Relaxed structures from a DFT study of the 180° domain wall on (11-20) in wurtzite Al0.667Sc0.333N

They can include metastable forms and reference structures, such as a clean host or a free molecule. Learned potentials proposed many of the starting structures, and made any amorphous part.

The alloy with the wall at one place (Al80N120Sc40), relaxed in r2SCAN+rVV10:
240
Lattice="9.9672 0 0.0037 0 11.3094 -0.0161 0.0088 2.7915 24.5333" pbc="T T T"
N 2.658 8.913 0.693
N 0.288 4.937 0.847
Al 2.203 4.929 0.827
Al 7.259 4.922 0.812
Sc 0.075 8.735 0.824
Al 4.672 8.791 0.834
N 5.415 10.468 0.819
Sc 7.569 10.716 0.801
Al 2.181 10.764 0.786
N 0.205 10.88 0.816
N 2.657 3.1 0.855
N 7.757 3.064 0.886
Al 9.733 3.13 0.878
N 5.363 5.144 0.877
N 7.961 8.757 0.892
Sc 4.79 3.193 0.977
N 2.863 5.786 2.339
N 7.853 5.877 2.304
N 2.71 0.309 2.38
Al 2.199 2.146 2.439
Al 4.729 5.907 2.426
Al 9.72 5.873 2.419
Sc 4.824 11.535 2.45
Al 9.745 0.405 2.523
Al 7.282 2.141 2.538
N 0.3 2.233 2.48
N 0.402 7.629 2.519
Sc 2.492 7.808 2.468
N 4.998 7.85 2.49
Sc 7.201 7.832 2.479
N 7.838 0.342 2.633
N 5.418 2.155 2.623
N 5.283 4.877 3.916
N 2.854 2.928 4.057
N 7.848 2.934 4.142
Al 9.711 3.047 4.122
Al 4.763 3.051 4.115
N 0.064 4.943 4.124
Sc 2.225 4.883 4.07
Sc 7.423 4.935 4.076
Sc 9.862 8.788 4.138
Al 4.71 8.865 4.141
Al 2.245 10.804 4.066
N 0.361 10.862 4.107
N 7.779 8.838 4.211
N 2.791 8.989 4.172
N 5.382 10.614 4.221
Al 7.279 10.688 4.186
N 5.261 7.865 5.626
N 2.889 11.714 5.585
Al 7.234 2.145 5.732
N 0.374 2.213 5.707
Al 2.279 2.172 5.704
N 5.327 2.195 5.731
Sc 4.897 5.83 5.688
Al 7.2 7.883 5.728
Al 4.769 11.676 5.661
N 7.822 11.652 5.739
Al 9.724 11.708 5.713
N 2.829 5.739 5.816
Al 9.679 5.882 5.805
N 0.33 7.648 5.793
Sc 2.392 7.753 5.82
N 7.742 6.026 5.895
N 5.306 10.83 7.236
Al 4.752 3.069 7.341
N 7.855 3.057 7.295
Al 9.753 3.061 7.317
N 5.435 4.798 7.344
N 7.615 8.898 7.264
N 0.26 10.807 7.308
Al 7.231 10.758 7.285
N 2.827 3.052 7.379
N 0.291 4.923 7.387
Al 2.218 4.909 7.386
Al 7.298 4.887 7.394
Sc 4.89 8.825 7.428
Sc 9.766 8.796 7.392
Sc 2.341 10.748 7.356
N 2.744 8.749 7.574
N 0.371 2.079 8.839
Al 7.259 2.225 8.916
N 2.76 5.945 8.89
N 7.734 11.631 8.935
Al 9.697 11.607 8.944
Al 2.264 2.105 8.984
N 5.354 2.36 8.986
N 7.776 5.726 9.031
Sc 4.845 5.84 9
Al 9.718 5.846 9.019
Sc 7.381 7.778 8.996
N 0.253 7.706 9.118
Al 2.2 7.758 9.071
Sc 4.889 11.657 9.05
N 5.338 7.801 9.157
N 2.824 11.627 9.16
N 7.836 3.127 10.448
N 0.34 10.626 10.545
Al 7.282 10.588 10.511
Al 4.71 3.064 10.627
Sc 9.89 3.058 10.61
Al 7.202 4.874 10.645
N 0.327 5.07 10.618
N 7.949 8.866 10.605
N 5.405 10.398 10.594
N 2.739 2.913 10.667
Sc 2.368 4.983 10.683
N 2.752 8.716 10.675
Al 4.686 8.674 10.678
Al 9.797 8.751 10.667
Al 2.248 10.61 10.658
N 5.221 4.891 10.82
N 7.789 11.503 12.036
N 5.304 2.12 12.101
Sc 7.407 2.169 12.204
N 7.799 5.719 12.22
Al 9.733 5.895 12.199
Sc 7.328 7.733 12.207
Al 9.734 11.471 12.166
Al 2.274 1.987 12.294
Al 4.707 5.97 12.312
N 0.262 7.758 12.254
Al 2.239 7.79 12.278
N 5.189 7.775 12.253
N 2.767 11.464 12.301
Sc 4.894 11.458 12.254
N 0.306 1.972 12.405
N 2.776 6.015 12.404
N 9.854 4.849 13.773
N 9.808 10.494 13.767
N 2.447 3.083 13.936
Sc 5.187 3.094 13.928
Al 7.906 4.843 13.91
N 4.796 5.077 13.931
Al 5.31 8.643 13.947
Al 0.404 8.732 13.895
N 2.357 8.726 13.939
Sc 7.703 10.595 13.874
Al 0.46 3.09 13.951
N 7.292 3.118 14.041
Al 2.889 4.997 13.994
N 7.19 8.667 13.976
Al 2.909 10.544 13.98
N 4.875 10.485 14.12
N 9.815 7.836 15.443
Sc 0.318 11.645 15.434
Sc 0.306 5.828 15.549
Al 5.42 5.79 15.504
N 4.864 7.619 15.462
Al 2.933 7.739 15.485
N 2.405 11.584 15.481
N 7.295 11.781 15.514
Al 2.891 2.116 15.584
Al 7.864 2.267 15.592
N 9.78 2.363 15.578
N 7.378 5.661 15.553
N 2.376 5.893 15.594
Sc 7.749 7.7 15.621
Al 5.383 11.616 15.582
N 4.76 2.055 15.668
N 4.787 4.791 16.978
N 2.543 8.843 17.035
N 2.295 3.045 17.15
Al 2.897 4.849 17.124
Al 2.956 10.735 17.095
Al 5.388 3.005 17.168
Al 0.395 3.075 17.241
Al 7.888 4.87 17.226
Sc 5.202 8.741 17.2
Sc 0.384 8.802 17.166
Sc 7.724 10.697 17.229
N 4.9 10.804 17.202
N 9.786 10.762 17.21
N 7.301 3.048 17.257
N 9.779 4.863 17.359
N 7.358 8.676 17.393
N 2.301 11.672 18.607
Sc 5.285 5.783 18.732
N 7.378 5.935 18.72
Al 0.416 11.633 18.737
Al 2.891 2.162 18.755
N 4.792 2.168 18.771
N 2.383 5.63 18.796
Sc 2.69 7.691 18.843
Al 5.376 11.672 18.811
Al 7.883 13.439 18.829
N 9.801 2.148 18.855
Al 0.455 5.761 18.872
N 9.971 7.635 18.917
N 4.721 7.713 18.875
Al 7.992 7.725 18.878
N 7.279 11.655 18.967
N 9.923 10.534 20.26
N 4.803 10.674 20.28
N 2.324 2.994 20.418
Al 5.366 3.005 20.371
N 7.264 2.963 20.404
Al 0.443 3.085 20.434
N 4.792 4.779 20.446
Sc 2.738 10.63 20.376
Al 7.979 10.612 20.385
Al 2.883 4.828 20.46
Sc 7.872 4.932 20.468
N 9.967 4.934 20.508
Al 0.37 8.647 20.511
Sc 5.406 8.735 20.471
N 7.547 8.708 20.489
N 2.262 8.634 20.618
N 4.728 13.457 21.899
Sc 5.36 11.557 22.025
N 7.546 11.619 21.957
Al 2.857 13.448 22.048
Al 7.922 13.503 21.994
Al 0.483 5.885 22.095
N 2.416 5.87 22.088
Sc 5.268 5.918 22.117
Al 7.968 7.732 22.113
N 9.865 7.703 22.119
Sc 0.281 11.579 22.052
N 9.815 13.633 22.064
N 7.359 5.963 22.173
Al 2.864 7.775 22.17
N 4.727 7.904 22.224
N 2.403 11.606 22.181
N 7.392 3.19 23.505
Sc 5.297 3.042 23.641
N 2.353 3.114 23.645
Al 0.392 3.208 23.642
Al 2.846 4.946 23.722
Al 7.923 4.983 23.672
N 9.866 5.019 23.701
N 7.315 8.517 23.661
Al 0.421 8.621 23.696
N 2.335 8.701 23.741
N 9.864 10.385 23.651
Al 2.883 10.545 23.673
Sc 7.8 10.49 23.697
N 4.735 4.95 23.779
Al 5.391 8.712 23.753
N 4.862 10.519 23.811

The alloy with the wall at one place (Al80N120Sc40), relaxed in r2SCAN+rVV10:
240
Lattice="9.9672 0 -0.0026 0 11.3094 -0.014 -0.0067 2.7961 24.5331" pbc="T T T"
N 0.303 4.841 0.629
N 0.353 10.501 0.671
N 2.814 3.109 0.799
Al 2.225 4.92 0.818
N 5.288 5.153 0.846
Al 9.782 8.717 0.777
N 2.817 8.757 0.834
Al 2.277 10.57 0.821
Sc 7.338 10.626 0.842
Sc 4.935 3.15 0.853
Al 9.615 3.112 0.869
Al 7.215 4.977 0.864
Al 4.729 8.708 0.888
N 7.882 8.701 0.91
N 7.62 3.159 0.982
N 5.217 10.513 1.053
N 0.35 7.826 2.327
N 2.671 0.336 2.391
Sc 9.925 0.412 2.352
N 7.89 0.491 2.422
Al 2.257 2.264 2.423
Sc 9.897 5.798 2.434
Al 4.64 5.879 2.417
N 5.169 7.684 2.388
Al 2.236 7.806 2.383
Al 4.653 0.286 2.492
N 0.368 2.451 2.489
N 7.845 5.722 2.45
N 2.669 5.868 2.488
Sc 7.274 7.686 2.526
N 5.305 2.046 2.579
Al 7.209 2.205 2.563
N 5.33 4.828 3.852
Al 7.241 4.888 4.017
N 2.575 8.84 4.003
Sc 4.716 8.816 4.05
Al 4.725 3.043 4.061
N 2.822 3.08 4.067
Al 2.225 4.882 4.148
Sc 9.882 8.777 4.136
Sc 7.309 10.742 4.089
Al 2.217 10.755 4.052
N 5.215 10.806 4.087
N 7.81 3.076 4.157
Al 9.72 3.106 4.171
N 7.766 8.742 4.23
N 0.314 10.809 4.161
N 0.344 4.893 4.292
Sc 4.864 5.766 5.648
N 7.73 5.932 5.573
N 2.835 11.708 5.565
Al 4.725 11.714 5.642
Al 2.244 2.192 5.687
N 5.295 2.223 5.686
Al 7.217 2.171 5.734
N 5.329 7.751 5.687
Al 7.253 7.781 5.741
Al 9.713 11.645 5.731
N 0.349 2.162 5.757
N 2.776 5.693 5.758
Al 9.673 5.868 5.756
Sc 2.284 7.694 5.789
N 7.825 11.69 5.82
N 0.213 7.671 5.902
N 0.244 10.511 7.187
N 5.278 10.772 7.182
N 7.882 2.954 7.289
Al 4.698 3.073 7.286
Al 9.748 3.089 7.339
Sc 2.321 10.62 7.278
Al 7.213 10.703 7.293
N 2.771 3.07 7.353
N 5.335 4.828 7.382
Al 2.16 4.911 7.38
Sc 7.39 4.934 7.391
N 0.187 4.967 7.398
Al 9.633 8.699 7.39
Sc 4.937 8.759 7.409
N 7.666 8.752 7.411
N 2.864 8.644 7.504
N 5.359 2.2 8.79
Al 7.243 2.173 8.852
N 7.684 11.636 8.863
Sc 9.799 11.619 8.885
Al 2.211 2.232 9.016
N 0.332 2.348 8.998
N 2.637 5.89 8.994
Sc 4.743 5.957 9.002
Al 9.736 5.952 9.031
N 0.289 7.787 8.982
Al 2.182 7.774 9.022
Sc 4.78 11.595 9.021
N 7.828 6.022 9.106
Al 7.252 7.796 9.095
N 2.613 11.662 9.065
N 5.385 7.907 9.219
N 7.728 3.229 10.369
Sc 4.884 3.114 10.544
Al 9.686 3.246 10.54
N 2.763 3.153 10.593
N 0.279 5.036 10.627
Al 2.196 4.957 10.606
Al 7.279 5.05 10.612
Al 9.768 8.624 10.612
N 2.705 8.758 10.576
N 0.183 10.457 10.552
Sc 7.401 10.51 10.578
Al 2.14 10.591 10.574
N 5.375 5.043 10.662
N 7.885 8.534 10.657
Al 4.664 8.82 10.678
N 5.289 10.56 10.754
N 2.278 11.66 12.127
Al 2.854 2.13 12.211
N 4.844 1.974 12.276
Sc 7.711 2.328 12.27
N 9.799 2.407 12.253
N 7.453 5.837 12.349
Al 0.405 5.91 12.33
N 2.375 5.909 12.291
Al 7.976 7.645 12.293
N 9.891 7.718 12.314
Al 2.791 7.796 12.255
N 4.683 7.987 12.332
Al 5.473 11.542 12.322
Sc 0.156 11.636 12.259
N 7.444 11.638 12.28
Sc 5.309 6.04 12.409
N 2.388 3.076 13.84
N 7.274 8.548 13.765
N 2.259 8.725 13.779
Sc 2.895 10.682 13.826
Al 0.421 3.184 13.886
Al 2.837 4.948 13.914
N 9.842 5.01 13.925
Al 0.395 8.678 13.887
Al 5.401 8.722 13.868
N 9.775 10.461 13.91
Sc 5.229 3.079 13.995
Al 7.924 4.952 13.972
N 5.116 10.646 13.979
Sc 7.687 10.561 13.973
N 7.289 3.186 14.088
N 4.691 5.029 14.072
N 4.95 7.712 15.415
Al 2.854 2.204 15.537
N 9.757 2.384 15.509
N 2.269 5.728 15.539
N -0.002 7.735 15.543
Sc 2.793 7.7 15.481
Sc 0.221 11.631 15.544
N 2.279 11.729 15.494
Al 7.87 2.272 15.626
N 7.287 5.755 15.575
Al 0.402 5.862 15.554
Al 5.385 5.859 15.584
Sc 7.836 7.731 15.57
Al 5.448 11.636 15.628
N 4.769 2.091 15.721
N 7.41 11.7 15.737
N 2.257 3.201 17.01
Al 0.384 3.234 17.1
N 4.808 10.685 17.093
Al 5.39 3.144 17.181
N 7.311 3.146 17.223
Al 2.886 4.961 17.155
N 4.801 4.972 17.176
Al 7.868 4.96 17.186
N 9.766 5.042 17.161
Al 0.401 8.617 17.221
Sc 5.314 8.71 17.178
N 9.874 10.447 17.216
Sc 2.732 10.618 17.193
Al 7.942 10.631 17.242
N 2.31 8.589 17.275
N 7.403 8.807 17.341
N 4.794 2.309 18.727
N 9.901 2.339 18.74
N 7.54 11.702 18.741
Sc 2.725 2.244 18.792
Al 7.957 2.251 18.768
N 2.292 5.82 18.819
Al 0.392 5.868 18.786
Al 5.358 5.867 18.779
N 7.285 5.892 18.753
N 4.702 7.605 18.774
Al 2.832 7.675 18.825
Al 7.911 7.722 18.849
N 9.828 7.723 18.842
Sc 5.34 11.659 18.808
Sc 0.274 11.574 18.91
N 2.376 11.542 18.992
N 9.764 4.927 20.313
Al 7.883 4.962 20.329
Al 0.364 3.13 20.436
N 7.447 3.097 20.395
N 4.765 5.129 20.43
Al 0.423 8.698 20.435
N 2.357 8.732 20.362
Sc 7.797 10.545 20.444
Sc 5.347 3.13 20.488
Al 2.855 4.972 20.475
N 7.344 8.524 20.455
Sc 5.262 8.595 20.475
Al 2.881 10.583 20.516
N 4.809 10.6 20.537
N 2.272 3.161 20.597
N 9.854 10.506 20.613
N 7.371 5.903 21.905
Al 5.407 5.929 22.014
N 7.209 11.678 22.014
N 4.635 13.229 21.989
Al 7.894 13.424 21.993
N 9.837 13.4 22.032
N 2.297 5.722 22.128
Al 7.917 7.721 22.052
N 9.871 7.856 22.066
Al 0.414 11.496 22.136
N 2.309 11.496 22.133
Al 5.333 11.524 22.084
Al 2.787 13.362 22.051
Sc 0.233 5.799 22.154
Sc 2.753 7.734 22.162
N 4.81 7.687 22.258
N 7.153 2.893 23.51
N 4.914 4.946 23.545
Sc 5.044 2.897 23.708
Al 0.431 2.994 23.655
N 2.463 3.024 23.713
Sc 7.582 4.849 23.698
Al 2.918 4.901 23.68
N 7.312 8.51 23.659
Al 5.375 8.707 23.709
Al 0.389 8.76 23.675
Sc 7.722 10.54 23.663
Al 2.901 10.59 23.713
N 4.904 10.575 23.703
N 9.84 10.562 23.672
N 2.318 8.828 23.848
N 9.717 4.723 23.896

The alloy with the wall at one place (Al80N120Sc40), relaxed in r2SCAN+rVV10:
240
Lattice="9.9672 0 0 0 11.3094 0 -0.0132 2.7657 24.5365" pbc="T T T"
N 0.308 4.841 0.629
N 0.356 10.501 0.673
N 2.818 3.108 0.797
Sc 4.94 3.151 0.848
Al 2.229 4.92 0.816
N 5.294 5.153 0.843
Al 9.785 8.717 0.78
N 2.821 8.757 0.833
Al 2.28 10.569 0.82
Sc 7.344 10.627 0.841
Al 9.62 3.111 0.872
Al 7.22 4.978 0.863
Al 4.734 8.708 0.885
N 7.885 8.702 0.91
N 7.627 3.16 0.982
N 5.221 10.513 1.046
N 0.353 7.827 2.328
N 2.674 0.336 2.391
Sc 9.933 0.411 2.36
N 7.897 0.492 2.422
Al 2.261 2.264 2.42
Sc 9.902 5.799 2.436
Al 4.645 5.881 2.412
N 5.176 7.685 2.384
Al 2.239 7.807 2.382
Al 4.657 0.288 2.482
N 0.372 2.451 2.49
N 7.85 5.723 2.45
N 2.675 5.869 2.486
Sc 7.28 7.688 2.527
N 5.312 2.047 2.571
Al 7.216 2.207 2.564
N 5.337 4.827 3.843
Al 7.247 4.889 4.018
N 2.579 8.839 4.002
Sc 4.72 8.818 4.045
Al 4.733 3.043 4.052
N 2.828 3.081 4.063
Al 2.231 4.884 4.147
Sc 9.884 8.778 4.142
Sc 7.314 10.748 4.09
Al 2.223 10.752 4.057
N 5.219 10.808 4.07
N 7.816 3.078 4.163
Al 9.726 3.109 4.177
N 7.769 8.747 4.234
N 0.322 10.808 4.168
N 0.349 4.897 4.291
Sc 4.87 5.766 5.635
N 7.736 5.934 5.575
N 2.836 11.707 5.572
Al 4.725 11.716 5.621
Al 2.244 2.192 5.677
N 5.307 2.22 5.673
Al 7.23 2.174 5.744
N 5.334 7.749 5.677
Al 7.258 7.781 5.742
Al 9.73 11.649 5.743
N 0.353 2.168 5.76
N 2.779 5.696 5.758
Al 9.674 5.871 5.757
Sc 2.28 7.698 5.788
N 7.845 11.694 5.821
N 0.212 7.677 5.911
N 5.302 10.751 7.125
N 0.248 10.528 7.215
N 7.895 2.953 7.316
N 2.777 3.075 7.335
Al 4.691 3.083 7.255
Sc 2.338 10.637 7.316
Al 7.222 10.69 7.272
Al 9.763 3.081 7.365
N 5.356 4.818 7.355
Al 2.146 4.907 7.375
Sc 7.405 4.941 7.405
N 0.189 4.962 7.392
Al 9.636 8.71 7.411
Sc 4.918 8.754 7.391
N 7.673 8.752 7.421
N 2.848 8.655 7.504
N 5.294 2.23 8.764
Al 7.202 2.202 8.86
N 7.569 11.647 8.867
Sc 9.764 11.629 8.905
Al 2.296 2.176 8.974
N 0.385 2.313 8.99
N 2.574 5.896 8.982
Sc 4.72 5.941 8.951
Al 9.797 5.969 9.016
N 0.259 7.811 8.993
Al 2.182 7.771 9.007
Sc 4.949 11.595 8.959
N 7.849 6.022 9.113
Al 7.245 7.767 9.075
N 5.335 7.852 9.148
N 2.761 11.644 9.085
N 7.324 3.243 10.448
Sc 5.178 3.138 10.583
Sc 7.63 10.529 10.624
N 9.726 10.471 10.581
N 2.454 3.139 10.654
Al 0.487 3.206 10.659
Al 2.768 5.016 10.702
Al 7.964 4.992 10.683
N 9.915 5.01 10.683
N 4.657 5.061 10.743
Al 0.363 8.714 10.681
N 2.311 8.752 10.657
Al 2.944 10.575 10.665
N 7.301 8.53 10.778
Al 5.385 8.7 10.797
N 4.93 10.521 10.798
N 2.389 11.611 12.136
Al 2.876 2.128 12.232
Sc 7.825 2.3 12.229
Al 2.833 7.812 12.236
Sc 0.313 11.569 12.211
N 4.787 1.983 12.262
N 9.913 2.342 12.259
N 7.458 5.811 12.324
Al 0.406 5.918 12.308
N 2.319 5.933 12.316
Al 7.95 7.664 12.277
N 9.834 7.743 12.27
N 4.7 7.953 12.336
Al 5.401 11.541 12.321
N 7.302 11.651 12.276
Sc 5.348 5.991 12.372
N 7.276 8.545 13.792
N 2.258 8.705 13.778
N 2.404 3.079 13.86
Al 0.448 3.175 13.906
Al 2.843 4.953 13.922
N 9.847 5.003 13.918
Al 0.386 8.67 13.876
Al 5.4 8.701 13.895
N 9.791 10.466 13.887
Sc 7.688 10.569 13.944
Sc 2.911 10.654 13.884
Sc 5.25 3.068 13.971
N 7.321 3.157 14.043
Al 7.932 4.936 13.963
N 5.099 10.627 13.999
N 4.706 5.029 14.058
N 4.941 7.7 15.431
Al 2.871 2.206 15.544
N 9.763 2.382 15.518
N 2.272 5.719 15.546
Al 0.404 5.853 15.548
N 0.003 7.729 15.537
Sc 2.787 7.689 15.485
Sc 0.219 11.628 15.534
N 2.276 11.736 15.513
Al 7.877 2.266 15.611
N 7.29 5.739 15.564
Al 5.389 5.852 15.578
Sc 7.842 7.721 15.578
Al 5.458 11.629 15.628
N 4.787 2.089 15.708
N 7.422 11.689 15.724
N 2.265 3.197 17.017
Al 0.391 3.23 17.104
N 4.81 10.686 17.097
Al 5.397 3.14 17.174
N 7.317 3.139 17.212
Al 2.892 4.956 17.16
N 4.807 4.967 17.174
Al 7.872 4.953 17.18
N 9.77 5.038 17.163
Al 0.404 8.614 17.219
Sc 5.315 8.708 17.183
N 9.877 10.442 17.212
Sc 2.732 10.617 17.205
Al 7.947 10.624 17.236
N 2.311 8.588 17.278
N 7.405 8.802 17.345
N 4.799 2.305 18.722
N 9.905 2.336 18.744
N 7.289 5.888 18.748
N 7.548 11.698 18.736
Sc 2.73 2.24 18.795
Al 7.962 2.248 18.762
N 2.296 5.818 18.821
Al 0.396 5.865 18.784
Al 5.363 5.863 18.775
N 4.704 7.6 18.777
Al 2.835 7.672 18.826
Al 7.915 7.718 18.85
N 9.831 7.72 18.843
Sc 5.349 11.657 18.809
Sc 0.273 11.571 18.905
N 2.374 11.539 18.999
N 9.768 4.925 20.314
Al 7.887 4.959 20.326
Al 0.368 3.128 20.436
N 7.451 3.093 20.39
N 4.769 5.126 20.428
Al 0.426 8.696 20.434
N 2.361 8.73 20.363
Sc 7.801 10.542 20.441
Sc 5.351 3.128 20.484
Al 2.86 4.97 20.475
N 7.348 8.52 20.455
Sc 5.266 8.592 20.475
Al 2.883 10.581 20.519
N 4.812 10.597 20.537
N 2.276 3.16 20.598
N 9.856 10.504 20.614
N 7.376 5.901 21.903
Al 5.411 5.926 22.012
N 7.213 11.676 22.011
N 4.639 13.227 21.985
Al 7.899 13.423 21.989
N 9.841 13.398 22.034
N 2.301 5.72 22.127
Al 7.922 7.719 22.052
N 9.875 7.855 22.068
Al 0.417 11.494 22.135
N 2.313 11.495 22.134
Al 5.337 11.523 22.082
Al 2.791 13.361 22.05
Sc 0.237 5.797 22.152
Sc 2.757 7.732 22.162
N 4.814 7.684 22.258
N 7.159 2.893 23.507
N 4.918 4.944 23.543
Sc 5.05 2.897 23.703
Al 0.434 2.993 23.655
N 2.466 3.022 23.712
Sc 7.588 4.85 23.697
Al 2.922 4.899 23.678
N 7.317 8.51 23.658
Al 5.38 8.706 23.707
Al 0.392 8.76 23.674
Sc 7.726 10.541 23.662
Al 2.904 10.589 23.713
N 4.908 10.574 23.701
N 9.843 10.562 23.675
N 2.322 8.828 23.847
N 9.722 4.723 23.898

The alloy with the wall at one place (Al80N120Sc40), relaxed in r2SCAN+rVV10:
240
Lattice="9.9672 0 0 0 11.3094 0 -0.0132 2.7657 24.5365" pbc="T T T"
N 0.308 4.84 0.634
N 0.356 10.501 0.677
N 2.818 3.109 0.803
Al 2.23 4.92 0.821
N 5.292 5.153 0.849
Al 9.785 8.718 0.785
N 2.822 8.758 0.839
Al 2.281 10.57 0.825
Sc 7.342 10.627 0.847
Sc 4.939 3.15 0.857
Al 9.62 3.111 0.876
Al 7.219 4.977 0.868
Al 4.734 8.709 0.891
N 7.885 8.702 0.914
N 7.625 3.159 0.987
N 5.221 10.514 1.054
N 0.355 7.827 2.331
N 2.676 0.336 2.395
Sc 9.931 0.411 2.364
N 7.896 0.491 2.429
Al 2.262 2.264 2.426
Sc 9.902 5.798 2.44
Al 4.646 5.88 2.42
N 5.175 7.684 2.391
Al 2.241 7.807 2.388
Al 4.659 0.288 2.493
N 0.373 2.45 2.492
N 7.851 5.722 2.453
N 2.675 5.869 2.492
Sc 7.28 7.686 2.53
N 5.311 2.047 2.582
Al 7.215 2.205 2.569
N 5.337 4.828 3.853
Al 7.248 4.888 4.02
N 2.581 8.841 4.008
Al 4.733 3.044 4.065
N 2.829 3.081 4.069
Sc 4.723 8.819 4.052
Sc 9.889 8.776 4.144
Sc 7.317 10.744 4.099
Al 2.223 10.754 4.057
N 5.224 10.808 4.084
N 7.815 3.076 4.166
Al 9.726 3.106 4.176
Al 2.231 4.883 4.151
N 7.773 8.743 4.233
N 0.32 10.808 4.172
N 0.35 4.893 4.293
Sc 4.867 5.771 5.645
N 7.742 5.935 5.572
N 2.842 11.707 5.569
Al 4.732 11.714 5.638
Al 2.252 2.193 5.686
N 5.302 2.222 5.692
Al 7.224 2.169 5.745
N 5.335 7.755 5.688
Al 7.26 7.782 5.743
Al 9.721 11.648 5.747
N 0.357 2.163 5.756
N 2.779 5.696 5.761
Al 9.683 5.867 5.761
Sc 2.293 7.697 5.796
N 7.836 11.69 5.833
N 0.225 7.671 5.906
N 0.242 10.519 7.208
N 5.299 10.763 7.163
N 7.886 2.947 7.305
N 2.784 3.074 7.349
Al 4.712 3.082 7.29
Al 9.752 3.075 7.344
Sc 2.322 10.625 7.285
Al 7.228 10.694 7.301
N 5.349 4.834 7.37
Al 2.165 4.91 7.385
Sc 7.404 4.935 7.389
N 0.191 4.958 7.401
N 7.682 8.749 7.408
Al 9.648 8.697 7.4
Sc 4.941 8.754 7.413
N 2.866 8.649 7.519
N 5.37 2.237 8.811
Al 7.256 2.181 8.883
N 7.649 11.614 8.903
Sc 9.788 11.581 8.935
Al 2.219 2.22 8.989
N 0.345 2.31 8.982
N 2.642 5.879 8.999
Sc 4.766 5.926 9.007
Al 9.737 5.954 9.027
N 0.292 7.788 8.991
Al 2.194 7.761 9.029
Sc 4.819 11.614 8.977
N 7.83 6.02 9.107
Al 7.273 7.804 9.085
N 2.675 11.669 9.051
N 5.404 7.884 9.206
N 7.828 3.212 10.396
Al 9.733 3.223 10.536
N 0.377 10.413 10.541
Sc 4.803 3.078 10.586
N 2.695 3.161 10.597
N 0.258 5.048 10.64
Al 2.159 4.994 10.641
Al 7.294 5.021 10.618
Al 9.749 8.63 10.636
N 2.779 8.684 10.623
Sc 7.267 10.545 10.644
Al 2.278 10.567 10.567
N 5.431 4.981 10.662
N 7.888 8.579 10.663
Al 4.684 8.753 10.701
N 5.168 10.562 10.753
N 2.654 11.676 12.127
N 5.374 1.966 12.196
Al 2.191 2.243 12.166
Sc 7.517 2.209 12.215
N 0.223 2.374 12.211
N 2.713 5.882 12.234
N 0.275 7.71 12.225
Al 2.193 7.703 12.167
Al 7.245 7.736 12.201
N 5.323 7.955 12.238
Sc 0.079 11.55 12.222
Al 4.712 11.564 12.247
N 7.985 11.572 12.203
N 7.714 5.878 12.295
Al 9.68 5.922 12.25
Sc 4.849 5.985 12.32
N 2.325 8.646 13.773
N 7.354 8.638 13.837
N 2.384 3.086 13.878
Al 0.396 3.216 13.935
Al 2.833 4.934 13.935
N 9.802 5.013 13.93
Al 0.401 8.635 13.907
Al 5.416 8.777 13.899
Sc 2.726 10.631 13.938
Sc 7.769 10.606 13.941
Sc 5.231 3.044 13.958
Al 7.872 4.934 13.992
N 9.949 10.452 13.959
N 4.974 10.665 13.95
N 7.321 3.157 14.055
N 4.717 4.998 14.095
N 4.968 7.715 15.407
N 9.744 2.401 15.532
N 2.26 5.717 15.54
Al 0.392 5.858 15.548
Sc 2.824 7.675 15.486
Al 2.862 2.218 15.559
Al 7.859 2.274 15.62
N 7.282 5.753 15.58
Al 5.396 5.857 15.579
N 0 7.723 15.55
Sc 7.843 7.737 15.583
Al 5.419 11.627 15.594
Sc 0.217 11.655 15.597
N 2.259 11.759 15.585
N 4.772 2.09 15.71
N 7.403 11.695 15.716
N 2.256 3.213 17.027
Al 0.383 3.244 17.116
N 4.818 10.684 17.089
Al 5.385 3.147 17.173
N 7.304 3.147 17.221
Al 2.886 4.965 17.165
N 4.799 4.98 17.179
Al 7.865 4.96 17.19
N 9.763 5.047 17.169
Al 0.405 8.616 17.226
Sc 5.319 8.707 17.183
N 9.856 10.439 17.24
Sc 2.741 10.614 17.234
Al 7.926 10.627 17.241
N 2.311 8.587 17.272
N 7.4 8.803 17.357
N 4.791 2.311 18.723
N 9.898 2.338 18.748
N 7.535 11.705 18.74
Sc 2.723 2.243 18.799
Al 7.953 2.254 18.767
N 2.291 5.825 18.826
Al 0.392 5.871 18.791
Al 5.358 5.869 18.782
N 7.285 5.892 18.758
N 4.699 7.606 18.778
Al 2.831 7.678 18.829
Sc 5.345 11.663 18.805
Al 7.913 7.722 18.858
N 9.83 7.723 18.851
Sc 0.268 11.572 18.922
N 2.371 11.544 19.017
N 9.764 4.926 20.32
Al 7.883 4.962 20.333
Al 0.364 3.131 20.442
N 7.446 3.097 20.396
N 4.765 5.13 20.434
Al 0.422 8.7 20.441
N 2.358 8.735 20.368
Sc 7.793 10.545 20.444
Sc 5.345 3.131 20.486
Al 2.856 4.974 20.479
N 7.345 8.523 20.463
Sc 5.263 8.595 20.479
Al 2.885 10.584 20.53
N 4.814 10.601 20.539
N 2.273 3.163 20.602
N 9.848 10.505 20.626
N 7.374 5.903 21.91
Al 5.409 5.929 22.018
N 7.212 11.678 22.017
N 4.637 13.23 21.99
Al 7.895 13.425 21.995
N 9.838 13.4 22.039
N 2.299 5.722 22.132
Al 7.92 7.721 22.058
N 9.874 7.856 22.074
Al 0.415 11.496 22.142
N 2.311 11.497 22.143
Al 5.336 11.525 22.087
Al 2.789 13.363 22.055
Sc 0.235 5.798 22.158
Sc 2.755 7.734 22.166
N 4.811 7.687 22.262
N 7.157 2.893 23.514
N 4.918 4.945 23.549
Sc 5.048 2.897 23.709
Al 0.433 2.994 23.66
N 2.465 3.024 23.717
Sc 7.586 4.85 23.702
Al 2.921 4.901 23.683
N 7.315 8.51 23.664
Al 5.378 8.707 23.713
Al 0.392 8.76 23.68
Sc 7.725 10.541 23.666
Al 2.904 10.59 23.72
N 4.907 10.576 23.706
N 9.843 10.562 23.681
N 9.72 4.723 23.903
N 2.321 8.829 23.853
